Relaxed structures from a DFT study of PF3 adsorbed on Al-terminated RuAl(100) precovered with 7.4 Al per nm²

They can include metastable forms and reference structures, such as a clean host or a free molecule. Learned potentials proposed many of the starting structures, and made any amorphous part.

A slab (Al56F3PRu36), relaxed in rev-vdW-DF2 with the first 48 atoms held:
96
Lattice="10.7907 0 0 -4.1503 9.9606 0 0 0 27.5" pbc="T T F"
Al 0 0 6
Al 4.15 0.83 6
Al 8.3 1.66 6
Al 1.66 2.49 6
Al 5.81 3.32 6
Al -0.83 4.15 6
Al 3.32 4.98 6
Al 7.471 5.81 6
Al 0.83 6.64 6
Al 4.98 7.471 6
Al -1.66 8.3 6
Al 2.49 9.131 6
Ru 2.075 0.415 7.496
Ru 6.225 1.245 7.496
Ru -0.415 2.075 7.496
Ru 3.735 2.905 7.496
Ru 7.886 3.735 7.496
Ru 1.245 4.565 7.496
Ru 5.395 5.395 7.496
Ru -1.245 6.225 7.496
Ru 2.905 7.056 7.496
Ru 7.055 7.886 7.496
Ru 0.415 8.716 7.496
Ru 4.565 9.546 7.496
Al 0 0 8.993
Al 4.15 0.83 8.993
Al 8.3 1.66 8.993
Al 1.66 2.49 8.993
Al 5.81 3.32 8.993
Al -0.83 4.15 8.993
Al 3.32 4.98 8.993
Al 7.471 5.81 8.993
Al 0.83 6.64 8.993
Al 4.98 7.471 8.993
Al -1.66 8.3 8.993
Al 2.49 9.131 8.993
Ru 2.075 0.415 10.489
Ru 6.225 1.245 10.489
Ru -0.415 2.075 10.489
Ru 3.735 2.905 10.489
Ru 7.886 3.735 10.489
Ru 1.245 4.565 10.489
Ru 5.395 5.395 10.489
Ru -1.245 6.225 10.489
Ru 2.905 7.056 10.489
Ru 7.055 7.886 10.489
Ru 0.415 8.716 10.489
Ru 4.565 9.546 10.489
Al 0.01 0.005 11.981
Al 4.142 0.835 11.971
Al 8.308 1.671 11.965
Al 1.671 2.482 11.99
Al 5.811 3.332 11.981
Al -0.831 4.149 11.959
Al 3.322 4.969 11.979
Al 7.458 5.817 11.99
Al 0.823 6.631 11.962
Al 4.988 7.465 11.97
Al -1.671 8.298 11.979
Al 2.49 9.131 11.954
Ru 6.244 1.262 13.486
Ru -0.419 2.102 13.521
Ru 7.912 3.742 13.522
Ru 1.224 4.56 13.509
Ru -1.242 6.204 13.51
Ru 2.885 7.038 13.484
Ru 0.407 8.691 13.484
Ru 4.573 9.569 13.486
Ru 2.07 0.404 13.554
Ru 3.744 2.913 13.554
Ru 5.387 5.387 13.554
Ru 7.059 7.897 13.553
Al 2.488 9.128 14.738
Al 4.187 0.803 14.756
Al 4.942 7.494 14.755
Al -0.026 0.069 14.866
Al 8.314 1.681 14.866
Al 1.635 2.509 14.871
Al 5.884 3.322 14.866
Al -0.825 4.157 14.866
Al 3.247 4.978 14.864
Al 7.496 5.795 14.871
Al 0.812 6.613 14.865
Al -1.634 8.232 14.864
Al 2.218 0.344 16.637
Al 3.862 2.795 16.637
Al 5.273 5.501 16.637
Al 6.905 7.961 16.637
Al 6.215 1.127 16.658
Al 2.911 7.165 16.655
Al 0.513 8.762 16.655
Al 4.46 9.491 16.658
P -0.76 4.239 17.388
F 0.637 4.214 18.121
F -1.391 5.478 18.133
F 9.319 3.09 18.202

A slab (Al56F3PRu36), relaxed in rev-vdW-DF2 with the first 48 atoms held:
96
Lattice="10.7907 0 0 -4.1503 9.9606 0 0 0 27.5" pbc="T T F"
Al 0 0 6
Al 4.15 0.83 6
Al 8.3 1.66 6
Al 1.66 2.49 6
Al 5.81 3.32 6
Al -0.83 4.15 6
Al 3.32 4.98 6
Al 7.471 5.81 6
Al 0.83 6.64 6
Al 4.98 7.471 6
Al -1.66 8.3 6
Al 2.49 9.131 6
Ru 2.075 0.415 7.496
Ru 6.225 1.245 7.496
Ru -0.415 2.075 7.496
Ru 3.735 2.905 7.496
Ru 7.886 3.735 7.496
Ru 1.245 4.565 7.496
Ru 5.395 5.395 7.496
Ru -1.245 6.225 7.496
Ru 2.905 7.056 7.496
Ru 7.055 7.886 7.496
Ru 0.415 8.716 7.496
Ru 4.565 9.546 7.496
Al 0 0 8.993
Al 4.15 0.83 8.993
Al 8.3 1.66 8.993
Al 1.66 2.49 8.993
Al 5.81 3.32 8.993
Al -0.83 4.15 8.993
Al 3.32 4.98 8.993
Al 7.471 5.81 8.993
Al 0.83 6.64 8.993
Al 4.98 7.471 8.993
Al -1.66 8.3 8.993
Al 2.49 9.131 8.993
Ru 2.075 0.415 10.489
Ru 6.225 1.245 10.489
Ru -0.415 2.075 10.489
Ru 3.735 2.905 10.489
Ru 7.886 3.735 10.489
Ru 1.245 4.565 10.489
Ru 5.395 5.395 10.489
Ru -1.245 6.225 10.489
Ru 2.905 7.056 10.489
Ru 7.055 7.886 10.489
Ru 0.415 8.716 10.489
Ru 4.565 9.546 10.489
Al 0.01 0.002 11.979
Al 4.143 0.836 11.971
Al 8.306 1.671 11.965
Al 1.67 2.484 11.991
Al 5.808 3.331 11.98
Al -0.828 4.149 11.961
Al 3.322 4.97 11.98
Al 7.459 5.817 11.989
Al 0.824 6.63 11.965
Al 4.987 7.465 11.97
Al -1.671 8.298 11.978
Al 2.49 9.131 11.955
Ru 6.244 1.262 13.489
Ru -0.42 2.094 13.519
Ru 7.907 3.741 13.523
Ru 1.225 4.56 13.525
Ru -1.243 6.203 13.515
Ru 2.887 7.04 13.488
Ru 0.405 8.693 13.485
Ru 4.573 9.569 13.487
Ru 2.069 0.403 13.554
Ru 3.744 2.913 13.554
Ru 5.388 5.387 13.553
Ru 7.06 7.896 13.551
Al 2.488 9.132 14.74
Al 4.186 0.806 14.756
Al 4.948 7.495 14.755
Al -0.026 0.064 14.866
Al 8.314 1.68 14.867
Al 1.637 2.503 14.869
Al 5.881 3.324 14.867
Al -0.833 4.149 14.853
Al 3.253 4.979 14.862
Al 7.494 5.797 14.87
Al 0.814 6.624 14.86
Al -1.635 8.229 14.864
Al 2.214 0.341 16.63
Al 3.849 2.796 16.629
Al 5.266 5.506 16.646
Al 2.914 7.168 16.648
Al 6.908 7.958 16.644
Al 6.211 1.135 16.67
Al 0.503 8.768 16.66
Al 4.467 9.493 16.663
F -0.772 4.165 16.995
P 0.596 4.442 17.962
F 0.34 3.171 18.884
F -0.144 5.495 18.897

A slab (Al56F3PRu36), relaxed in rev-vdW-DF2 with the first 48 atoms held:
96
Lattice="10.7907 0 0 -4.1503 9.9606 0 0 0 27.5" pbc="T T F"
Al 0 0 6
Al 4.15 0.83 6
Al 8.3 1.66 6
Al 1.66 2.49 6
Al 5.81 3.32 6
Al -0.83 4.15 6
Al 3.32 4.98 6
Al 7.471 5.81 6
Al 0.83 6.64 6
Al 4.98 7.471 6
Al -1.66 8.3 6
Al 2.49 9.131 6
Ru 2.075 0.415 7.496
Ru 6.225 1.245 7.496
Ru -0.415 2.075 7.496
Ru 3.735 2.905 7.496
Ru 7.886 3.735 7.496
Ru 1.245 4.565 7.496
Ru 5.395 5.395 7.496
Ru -1.245 6.225 7.496
Ru 2.905 7.056 7.496
Ru 7.055 7.886 7.496
Ru 0.415 8.716 7.496
Ru 4.565 9.546 7.496
Al 0 0 8.993
Al 4.15 0.83 8.993
Al 8.3 1.66 8.993
Al 1.66 2.49 8.993
Al 5.81 3.32 8.993
Al -0.83 4.15 8.993
Al 3.32 4.98 8.993
Al 7.471 5.81 8.993
Al 0.83 6.64 8.993
Al 4.98 7.471 8.993
Al -1.66 8.3 8.993
Al 2.49 9.131 8.993
Ru 2.075 0.415 10.489
Ru 6.225 1.245 10.489
Ru -0.415 2.075 10.489
Ru 3.735 2.905 10.489
Ru 7.886 3.735 10.489
Ru 1.245 4.565 10.489
Ru 5.395 5.395 10.489
Ru -1.245 6.225 10.489
Ru 2.905 7.056 10.489
Ru 7.055 7.886 10.489
Ru 0.415 8.716 10.489
Ru 4.565 9.546 10.489
Al 0.012 0.002 11.979
Al 4.143 0.835 11.971
Al 8.306 1.671 11.963
Al 1.672 2.483 11.989
Al 5.81 3.332 11.98
Al -0.831 4.152 11.958
Al 3.321 4.969 11.98
Al 7.46 5.818 11.991
Al 0.822 6.631 11.964
Al 4.989 7.465 11.97
Al -1.67 8.295 11.982
Al 2.49 9.131 11.954
Ru 6.245 1.263 13.485
Ru -0.419 2.097 13.507
Ru 7.909 3.741 13.517
Ru 1.221 4.56 13.513
Ru -1.241 6.199 13.524
Ru 2.886 7.039 13.485
Ru 0.407 8.692 13.487
Ru 4.574 9.57 13.483
Ru 2.072 0.405 13.555
Ru 3.743 2.913 13.555
Ru 5.386 5.387 13.553
Ru 7.06 7.897 13.554
Al 2.491 9.133 14.738
Al 4.189 0.806 14.757
Al 4.944 7.496 14.754
Al -0.026 0.07 14.863
Al 8.318 1.685 14.865
Al 1.631 2.51 14.871
Al 5.883 3.322 14.866
Al -0.828 4.143 14.866
Al 3.246 4.978 14.864
Al 7.492 5.795 14.873
Al 0.816 6.618 14.866
Al -1.634 8.233 14.867
Al 2.221 0.346 16.635
Al 3.853 2.801 16.636
Al 5.266 5.504 16.64
Al 6.907 7.963 16.64
Al 6.222 1.136 16.659
Al 2.917 7.172 16.655
Al 0.52 8.77 16.659
Al 4.466 9.496 16.654
P -0.799 4.049 17.389
F -0.562 2.664 18.106
F 8.704 4.503 18.179
F 0.272 4.902 18.175

A slab (Al56F3PRu36), relaxed in rev-vdW-DF2 with the first 48 atoms held:
96
Lattice="10.7907 0 0 -4.1503 9.9606 0 0 0 27.5" pbc="T T F"
Al 0 0 6
Al 4.15 0.83 6
Al 8.3 1.66 6
Al 1.66 2.49 6
Al 5.81 3.32 6
Al -0.83 4.15 6
Al 3.32 4.98 6
Al 7.471 5.81 6
Al 0.83 6.64 6
Al 4.98 7.471 6
Al -1.66 8.3 6
Al 2.49 9.131 6
Ru 2.075 0.415 7.496
Ru 6.225 1.245 7.496
Ru -0.415 2.075 7.496
Ru 3.735 2.905 7.496
Ru 7.886 3.735 7.496
Ru 1.245 4.565 7.496
Ru 5.395 5.395 7.496
Ru -1.245 6.225 7.496
Ru 2.905 7.056 7.496
Ru 7.055 7.886 7.496
Ru 0.415 8.716 7.496
Ru 4.565 9.546 7.496
Al 0 0 8.993
Al 4.15 0.83 8.993
Al 8.3 1.66 8.993
Al 1.66 2.49 8.993
Al 5.81 3.32 8.993
Al -0.83 4.15 8.993
Al 3.32 4.98 8.993
Al 7.471 5.81 8.993
Al 0.83 6.64 8.993
Al 4.98 7.471 8.993
Al -1.66 8.3 8.993
Al 2.49 9.131 8.993
Ru 2.075 0.415 10.489
Ru 6.225 1.245 10.489
Ru -0.415 2.075 10.489
Ru 3.735 2.905 10.489
Ru 7.886 3.735 10.489
Ru 1.245 4.565 10.489
Ru 5.395 5.395 10.489
Ru -1.245 6.225 10.489
Ru 2.905 7.056 10.489
Ru 7.055 7.886 10.489
Ru 0.415 8.716 10.489
Ru 4.565 9.546 10.489
Al 4.144 0.846 11.977
Al 8.309 1.659 11.967
Al 1.677 2.486 11.995
Al 5.803 3.313 11.973
Al -0.822 4.149 11.957
Al 3.319 4.968 11.978
Al 7.467 5.825 11.98
Al 0.821 6.629 11.96
Al 4.986 7.473 11.971
Al -1.682 8.303 11.981
Al 2.492 9.136 11.956
Al -4.14 9.956 11.985
Ru 6.249 1.255 13.499
Ru -0.414 2.085 13.515
Ru 7.902 3.739 13.498
Ru 1.243 4.566 13.524
Ru 5.397 5.381 13.49
Ru -1.244 6.215 13.505
Ru 2.877 7.043 13.474
Ru 0.398 8.695 13.481
Ru 4.576 9.559 13.509
Ru 2.073 0.411 13.556
Ru 3.746 2.933 13.597
Ru 7.047 7.885 13.582
Al 2.48 9.118 14.746
Al 4.188 0.811 14.763
Al -0.827 4.155 14.79
Al 4.919 7.45 14.771
Al -0.016 0.059 14.879
Al 8.32 1.687 14.869
Al 1.63 2.508 14.89
Al 5.892 3.337 14.859
Al 3.273 5.026 14.901
Al 7.489 5.777 14.874
Al 0.806 6.625 14.868
Al -1.644 8.243 14.866
Al 3.87 2.87 16.632
Al 6.895 7.932 16.615
Al 2.214 0.361 16.657
Al 6.218 1.147 16.66
Al 5.264 5.508 16.696
Al 2.847 7.192 16.697
Al 0.475 8.785 16.66
Al 4.458 9.488 16.656
P 4.532 6.093 19.138
F 3.219 5.436 19.739
F 4.503 7.495 19.887
F 5.562 5.385 20.128
